Relaxed structures: Fm-3m Pt(100) on P21/c Pd7Se2(10-1)

8 cells of Pt(100) on 1 of Pd7Se2(10-1), with [011] along [010]; the film is strained by −3.6% and −4.2% in the plane and +5.4% along its normal. The learned potential PET-MAD placed the film on the substrate, for up to three pairs of terminations. DFT then relaxed up to 6 Å on each side of the interface, with the rest of the substrate held and the rest of the film rigid, and the same atoms of each slab alone.

The interface (35 Pd, 48 Pt and 10 Se atoms), relaxed in r2SCAN+rVV10:
93
Lattice="5.3641 0 0 0 10.6619 0 0 0 38.4" pbc="T T F"
Se 3.906 5.776 7.549
Pd 4.552 0.146 8.128
Pd 4.925 3.083 8.114
Pd 2.042 7.183 8.303
Pd 2.286 4.171 8.408
Se 1.336 9.567 8.355
Pd 4.731 8.039 8.508
Pd 2.001 1.359 8.691
Pd 0.09 5.479 9.401
Se 4.124 1.714 9.926
Pd 2.954 9.523 10.237
Pd 0.852 2.971 10.603
Pd 3.306 6.739 10.623
Pd 0.332 10.627 10.731
Pd 3.537 3.954 10.854
Pd 0.643 7.828 11.077
Se 1.47 5.247 11.402
Pd 2.659 1.372 11.864
Se 3.952 8.417 12.33
Pd 4.833 5.654 12.781
Pd 4.931 2.803 12.975
Pd 1.84 9.56 12.976
Pd 2.249 6.715 13.274
Pd 4.522 10.62 13.272
Pd 2.151 3.864 13.468
Se 1.2 1.155 13.838
Pd 5.176 8.03 14.355
Se 4.288 4.335 14.821
Pd 3.281 1.642 15.023
Pd 2.511 8.587 15.395
Pd 1.048 5.491 15.471
Pd 0.391 2.567 15.855
Pd 0.319 10.422 15.923
Pd 3.718 6.311 16.121
Se 0.509 7.622 16.64
Se 3.261 10.514 16.636
Pd 2.848 3.722 16.683
Pd 1.779 1.234 18.036
Pd 1.839 6.204 18.196
Pd 1.812 9.064 18.196
Pd 4.492 2.325 18.418
Se 1.27 3.711 18.479
Pd 4.501 5.063 18.52
Pd 4.344 7.723 18.531
Pd 4.599 10.348 18.563
Pt 2.959 3.693 20.424
Pt 0.449 1.03 20.549
Pt 3.103 1.042 20.523
Pt 0.406 6.394 20.59
Pt 3.074 6.359 20.584
Pt 0.457 9.03 20.578
Pt 3.121 9.033 20.605
Pt 0.259 3.699 20.692
Pt 1.714 2.362 22.627
Pt 1.708 5.035 22.648
Pt 1.746 7.697 22.643
Pt 1.754 10.37 22.614
Pt 4.37 2.359 22.662
Pt 4.365 5.028 22.678
Pt 4.431 7.694 22.68
Pt 4.438 10.368 22.658
Pt 0.382 1.027 24.724
Pt 3.058 1.027 24.71
Pt 0.356 3.691 24.711
Pt 3.032 3.689 24.731
Pt 0.382 6.362 24.733
Pt 3.06 6.356 24.73
Pt 0.393 9.03 24.724
Pt 3.068 9.027 24.71
Pt 1.71 2.358 26.807
Pt 4.392 2.358 26.807
Pt 1.71 5.024 26.807
Pt 4.392 5.024 26.807
Pt 1.71 7.689 26.807
Pt 4.392 7.689 26.807
Pt 1.71 10.354 26.807
Pt 4.392 10.354 26.807
Pt 0.367 1.024 28.876
Pt 3.049 1.024 28.876
Pt 0.367 3.69 28.876
Pt 3.049 3.69 28.876
Pt 0.367 6.355 28.876
Pt 3.049 6.355 28.876
Pt 0.367 9.021 28.876
Pt 3.049 9.021 28.876
Pt 1.707 2.359 30.9
Pt 4.389 2.359 30.9
Pt 1.707 5.024 30.9
Pt 4.389 5.024 30.9
Pt 1.707 7.69 30.9
Pt 4.389 7.69 30.9
Pt 1.707 10.355 30.9
Pt 4.389 10.355 30.9

The slab of P21/c Pd7Se2(10-1) alone (35 Pd and 10 Se atoms), relaxed in r2SCAN+rVV10:
45
Lattice="5.3641 0 0 0 10.6619 0 0 0 25.6" pbc="T T F"
Se 3.906 5.776 7.105
Pd 4.552 0.146 7.684
Pd 4.925 3.083 7.671
Pd 2.042 7.183 7.859
Se 1.336 9.567 7.912
Pd 2.286 4.171 7.964
Pd 4.731 8.039 8.064
Pd 2.001 1.359 8.247
Pd 0.09 5.479 8.957
Se 4.124 1.714 9.482
Pd 2.954 9.523 9.793
Pd 0.852 2.971 10.159
Pd 3.306 6.739 10.179
Pd 0.332 10.627 10.288
Pd 3.537 3.954 10.41
Pd 0.643 7.828 10.633
Se 1.47 5.247 10.958
Pd 2.659 1.372 11.421
Se 3.952 8.417 11.886
Pd 4.833 5.654 12.337
Pd 4.931 2.803 12.531
Pd 1.84 9.56 12.533
Pd 2.249 6.715 12.83
Pd 4.522 10.62 12.828
Pd 2.151 3.864 13.024
Se 1.229 1.157 13.407
Pd 5.362 8.07 13.871
Se 4.136 4.29 14.414
Pd 3.231 1.625 14.758
Pd 0.838 5.544 14.984
Pd 3.153 9.444 14.979
Pd 3.517 6.584 15.214
Pd 0.46 2.692 15.263
Pd 0.541 10.509 15.506
Se 1.451 7.854 15.863
Pd 2.682 4.043 16.358
Se 3.789 0.379 16.959
Pd 4.837 8.05 17.208
Pd 4.88 5.357 17.385
Pd 1.816 1.649 17.49
Pd 4.567 2.592 17.681
Pd 2.204 6.411 17.7
Pd 2.385 9.185 17.702
Se 1.214 3.937 18.359
Pd 0.104 10.426 18.428

The strained slab of Fm-3m Pt(100) alone (48 Pt atoms), relaxed in r2SCAN+rVV10:
48
Lattice="5.3641 0 0 0 10.6619 0 0 0 24" pbc="T T F"
Pt 0.387 1.021 6.85
Pt 3.069 1.021 6.85
Pt 0.387 3.687 6.85
Pt 3.069 3.687 6.85
Pt 0.387 6.352 6.85
Pt 3.069 6.352 6.85
Pt 0.387 9.018 6.85
Pt 3.069 9.018 6.85
Pt 1.728 2.354 8.88
Pt 4.41 2.354 8.88
Pt 1.728 5.019 8.88
Pt 4.41 5.019 8.88
Pt 1.728 7.685 8.88
Pt 4.41 7.685 8.88
Pt 1.728 10.35 8.88
Pt 4.41 10.35 8.88
Pt 0.388 1.02 10.942
Pt 3.07 1.02 10.942
Pt 0.388 3.686 10.942
Pt 3.07 3.686 10.942
Pt 0.388 6.351 10.942
Pt 3.07 6.351 10.942
Pt 0.388 9.017 10.942
Pt 3.07 9.017 10.942
Pt 1.729 2.352 13.029
Pt 4.411 2.352 13.029
Pt 1.729 5.017 13.029
Pt 4.411 5.017 13.029
Pt 1.729 7.683 13.029
Pt 4.411 7.683 13.029
Pt 1.729 10.348 13.029
Pt 4.411 10.348 13.029
Pt 0.386 1.018 15.097
Pt 3.068 1.018 15.097
Pt 0.386 3.683 15.097
Pt 3.068 3.683 15.097
Pt 0.386 6.349 15.097
Pt 3.068 6.349 15.097
Pt 0.386 9.014 15.097
Pt 3.068 9.014 15.097
Pt 1.726 2.353 17.121
Pt 4.409 2.353 17.121
Pt 1.726 5.018 17.121
Pt 4.409 5.018 17.121
Pt 1.726 7.684 17.121
Pt 4.409 7.684 17.121
Pt 1.726 10.349 17.121
Pt 4.409 10.349 17.121

The interface (35 Pd, 48 Pt and 10 Se atoms), relaxed in r2SCAN+rVV10:
93
Lattice="5.3641 0 0 0 10.6619 0 0 0 38.4" pbc="T T F"
Pd 2.685 9.741 7.585
Se 3.928 5.551 7.725
Pd 4.899 3.059 8.344
Pd 5.037 0.225 8.365
Pd 1.954 6.923 8.424
Pd 2.204 4.13 8.642
Pd 4.534 7.893 8.56
Pd 2.098 1.439 8.926
Se 1.133 9.102 9.203
Pd 0.019 5.46 9.701
Se 4.136 1.667 10.185
Pd 3.224 9.672 10.566
Pd 3.208 6.809 10.848
Pd 0.835 2.951 10.859
Pd 0.476 0.069 11.085
Pd 3.519 3.951 11.095
Pd 0.579 7.844 11.344
Se 1.462 5.215 11.665
Pd 2.693 1.434 12.181
Se 3.905 8.343 12.681
Pd 4.833 5.654 13.056
Pd 4.931 2.803 13.249
Pd 1.84 9.56 13.251
Pd 2.249 6.715 13.549
Pd 4.522 10.62 13.547
Pd 2.142 3.886 13.732
Se 1.259 1.123 14.139
Pd 5.343 8.103 14.611
Se 4.174 4.31 15.095
Pd 3.243 1.587 15.567
Pd 0.81 5.57 15.761
Pd 3.116 9.477 15.805
Pd 0.553 2.71 15.905
Pd 3.499 6.632 15.955
Pd 0.469 10.557 16.238
Se 1.403 7.841 16.545
Pd 2.761 4.04 17.003
Se 3.931 10.616 17.925
Pd 4.715 8.209 18.049
Pd 1.862 1.385 18.241
Pd 4.498 2.312 18.164
Pd 4.732 5.542 18.219
Pd 2.126 6.457 18.483
Pd 1.923 9.254 18.496
Se 0.975 3.811 18.563
Pt 3.465 10.524 20.403
Pt 3.425 5.154 20.544
Pt 0.696 7.849 20.502
Pt 3.414 7.837 20.521
Pt 0.683 2.446 20.572
Pt 3.356 2.518 20.588
Pt 0.754 5.202 20.609
Pt 0.755 10.502 20.591
Pt 2.089 1.157 22.638
Pt 4.757 1.151 22.61
Pt 2.072 3.839 22.646
Pt 4.745 3.832 22.631
Pt 2.078 6.517 22.633
Pt 4.758 6.508 22.616
Pt 2.099 9.165 22.605
Pt 4.762 9.158 22.582
Pt 0.731 2.493 24.707
Pt 3.417 2.49 24.686
Pt 0.733 5.163 24.688
Pt 3.418 5.168 24.707
Pt 0.736 7.827 24.698
Pt 3.421 7.835 24.68
Pt 0.743 10.486 24.671
Pt 3.431 10.487 24.704
Pt 2.075 1.16 26.778
Pt 4.757 1.16 26.778
Pt 2.075 3.825 26.778
Pt 4.757 3.825 26.778
Pt 2.075 6.491 26.778
Pt 4.757 6.491 26.778
Pt 2.075 9.156 26.778
Pt 4.757 9.156 26.778
Pt 0.732 2.491 28.847
Pt 3.414 2.491 28.847
Pt 0.732 5.157 28.847
Pt 3.414 5.157 28.847
Pt 0.732 7.822 28.847
Pt 3.414 7.822 28.847
Pt 0.732 10.488 28.847
Pt 3.414 10.488 28.847
Pt 2.073 1.161 30.871
Pt 4.755 1.161 30.871
Pt 2.073 3.826 30.871
Pt 4.755 3.826 30.871
Pt 2.073 6.492 30.871
Pt 4.755 6.492 30.871
Pt 2.073 9.157 30.871
Pt 4.755 9.157 30.871

The slab of P21/c Pd7Se2(10-1) alone (35 Pd and 10 Se atoms), relaxed in r2SCAN+rVV10:
45
Lattice="5.3641 0 0 0 10.6619 0 0 0 25.6" pbc="T T F"
Pd 2.685 9.741 7.109
Se 3.928 5.551 7.249
Pd 5.037 0.225 7.889
Pd 4.899 3.059 7.868
Pd 1.954 6.923 7.948
Pd 4.534 7.893 8.084
Pd 2.204 4.13 8.166
Pd 2.098 1.439 8.45
Se 1.133 9.102 8.727
Pd 0.019 5.46 9.226
Se 4.136 1.667 9.709
Pd 3.224 9.672 10.09
Pd 0.835 2.951 10.383
Pd 3.208 6.809 10.372
Pd 0.476 0.069 10.609
Pd 3.519 3.951 10.619
Pd 0.579 7.844 10.868
Se 1.462 5.215 11.189
Pd 2.693 1.434 11.705
Se 3.905 8.343 12.205
Pd 4.833 5.654 12.58
Pd 4.931 2.803 12.773
Pd 1.84 9.56 12.775
Pd 2.249 6.715 13.073
Pd 4.522 10.62 13.071
Pd 2.172 3.873 13.22
Se 1.259 1.067 13.761
Pd 5.362 8.154 14.18
Se 4.169 4.272 14.625
Pd 3.32 1.66 15.005
Pd 0.881 5.57 15.213
Pd 3.045 9.465 15.239
Pd 0.629 2.793 15.428
Pd 3.554 6.57 15.426
Pd 0.176 0.074 15.945
Se 1.436 7.826 16.134
Pd 2.797 4.067 16.619
Pd 4.678 8.263 17.33
Pd 2.083 1.525 17.528
Pd 4.996 5.378 17.61
Pd 4.724 2.399 17.762
Pd 1.988 9.43 17.831
Pd 2.261 6.45 17.905
Se 4.093 0.017 17.989
Se 1.253 3.793 18.491

The interface (35 Pd, 48 Pt and 10 Se atoms), relaxed in r2SCAN+rVV10:
93
Lattice="5.3641 0 0 0 10.6619 0 0 0 38.4" pbc="T T F"
Pd 4.656 0.18 7.715
Pd 4.946 3.104 7.728
Se 1.438 9.539 7.676
Pd 2.091 7.218 7.949
Pd 2.516 4.516 8.106
Pd 1.989 1.301 8.322
Pd 4.806 8.153 8.268
Pd 0.056 5.524 8.844
Se 4.112 1.747 9.486
Pd 2.841 9.486 9.739
Pd 0.889 3.053 10.146
Pd 3.369 6.68 10.164
Pd 0.293 0.003 10.335
Pd 3.573 3.958 10.469
Pd 0.671 7.8 10.668
Se 1.438 5.308 10.875
Pd 2.64 1.37 11.413
Se 3.942 8.435 11.84
Pd 4.859 5.641 12.394
Pd 4.931 2.803 12.522
Pd 1.84 9.56 12.524
Pd 2.249 6.715 12.822
Pd 4.522 10.62 12.82
Pd 2.151 3.864 13.015
Se 1.223 1.175 13.389
Pd 5.261 8.02 13.792
Se 4.327 4.362 14.384
Pd 3.213 1.701 14.596
Se 1.974 8.095 15.003
Pd 1.016 5.521 15.196
Pd 0.537 2.734 15.511
Pd 3.698 6.477 15.479
Pd 3.778 9.605 15.556
Pd 1.142 10.561 15.67
Pd 3.048 3.836 16.364
Se 4.404 1.026 16.574
Pd 0.364 7.958 16.758
Pd 5.024 5.297 17.782
Pd 2.268 1.407 17.883
Pd 2.263 6.297 17.9
Pd 2.423 9.319 18.046
Pd 4.958 2.561 18.347
Se 1.774 3.906 18.382
Pd 5.217 10.334 18.363
Se 4.214 7.663 18.601
Pt 0.674 6.609 20.211
Pt 3.339 3.829 20.289
Pt 0.899 1.205 20.426
Pt 3.556 1.18 20.36
Pt 0.606 3.931 20.509
Pt 3.334 6.442 20.515
Pt 1.021 9.208 20.459
Pt 3.683 9.206 20.479
Pt 2.103 2.543 22.503
Pt 4.764 2.534 22.497
Pt 2.013 5.216 22.492
Pt 4.699 5.198 22.533
Pt 4.887 7.85 22.529
Pt 2.174 7.872 22.543
Pt 2.25 10.55 22.501
Pt 4.925 10.541 22.53
Pt 0.813 1.211 24.594
Pt 3.493 1.202 24.59
Pt 0.735 3.871 24.571
Pt 3.412 3.86 24.597
Pt 0.773 6.535 24.61
Pt 3.453 6.529 24.59
Pt 0.847 9.209 24.596
Pt 3.527 9.204 24.593
Pt 2.126 2.532 26.679
Pt 4.808 2.532 26.679
Pt 2.126 5.197 26.679
Pt 4.808 5.197 26.679
Pt 2.126 7.863 26.679
Pt 4.808 7.863 26.679
Pt 2.126 10.528 26.679
Pt 4.808 10.528 26.679
Pt 0.783 1.198 28.748
Pt 3.465 1.198 28.748
Pt 0.783 3.864 28.748
Pt 3.465 3.864 28.748
Pt 0.783 6.529 28.748
Pt 3.465 6.529 28.748
Pt 0.783 9.194 28.748
Pt 3.465 9.194 28.748
Pt 2.124 2.533 30.772
Pt 4.806 2.533 30.772
Pt 2.124 5.198 30.772
Pt 4.806 5.198 30.772
Pt 2.124 7.864 30.772
Pt 4.806 7.864 30.772
Pt 2.124 10.529 30.772
Pt 4.806 10.529 30.772

The slab of P21/c Pd7Se2(10-1) alone (35 Pd and 10 Se atoms), relaxed in r2SCAN+rVV10:
45
Lattice="5.3641 0 0 0 10.6619 0 0 0 25.6" pbc="T T F"
Pd 4.656 0.18 7.196
Pd 4.946 3.104 7.209
Se 1.438 9.539 7.156
Pd 2.091 7.218 7.43
Pd 2.516 4.516 7.587
Pd 4.806 8.153 7.749
Pd 1.989 1.301 7.803
Pd 0.056 5.524 8.325
Se 4.112 1.747 8.967
Pd 2.841 9.486 9.219
Pd 0.889 3.053 9.627
Pd 3.369 6.68 9.645
Pd 0.293 0.003 9.815
Pd 3.573 3.958 9.95
Pd 0.671 7.8 10.149
Se 1.438 5.308 10.356
Pd 2.64 1.37 10.894
Se 3.942 8.435 11.32
Pd 4.859 5.641 11.874
Pd 4.931 2.803 12.002
Pd 1.84 9.56 12.004
Pd 2.249 6.715 12.302
Pd 4.522 10.62 12.3
Pd 2.151 3.864 12.496
Se 1.223 1.175 12.87
Pd 5.334 8.065 13.302
Se 4.116 4.26 13.912
Pd 3.226 1.647 14.239
Pd 0.818 5.528 14.514
Pd 3.207 9.514 14.466
Pd 0.448 2.657 14.74
Pd 3.552 6.551 14.713
Pd 0.559 10.478 14.994
Se 1.54 7.875 15.098
Pd 2.614 4.005 15.856
Se 3.806 0.361 16.452
Pd 5.044 8.065 16.588
Pd 1.798 1.578 16.977
Pd 4.535 2.579 17.135
Pd 4.679 5.372 17.069
Pd 1.886 6.278 17.216
Pd 2.518 9.098 17.28
Se 1.144 3.843 17.86
Pd 0.138 10.35 17.904
Se 3.716 7.248 18.442
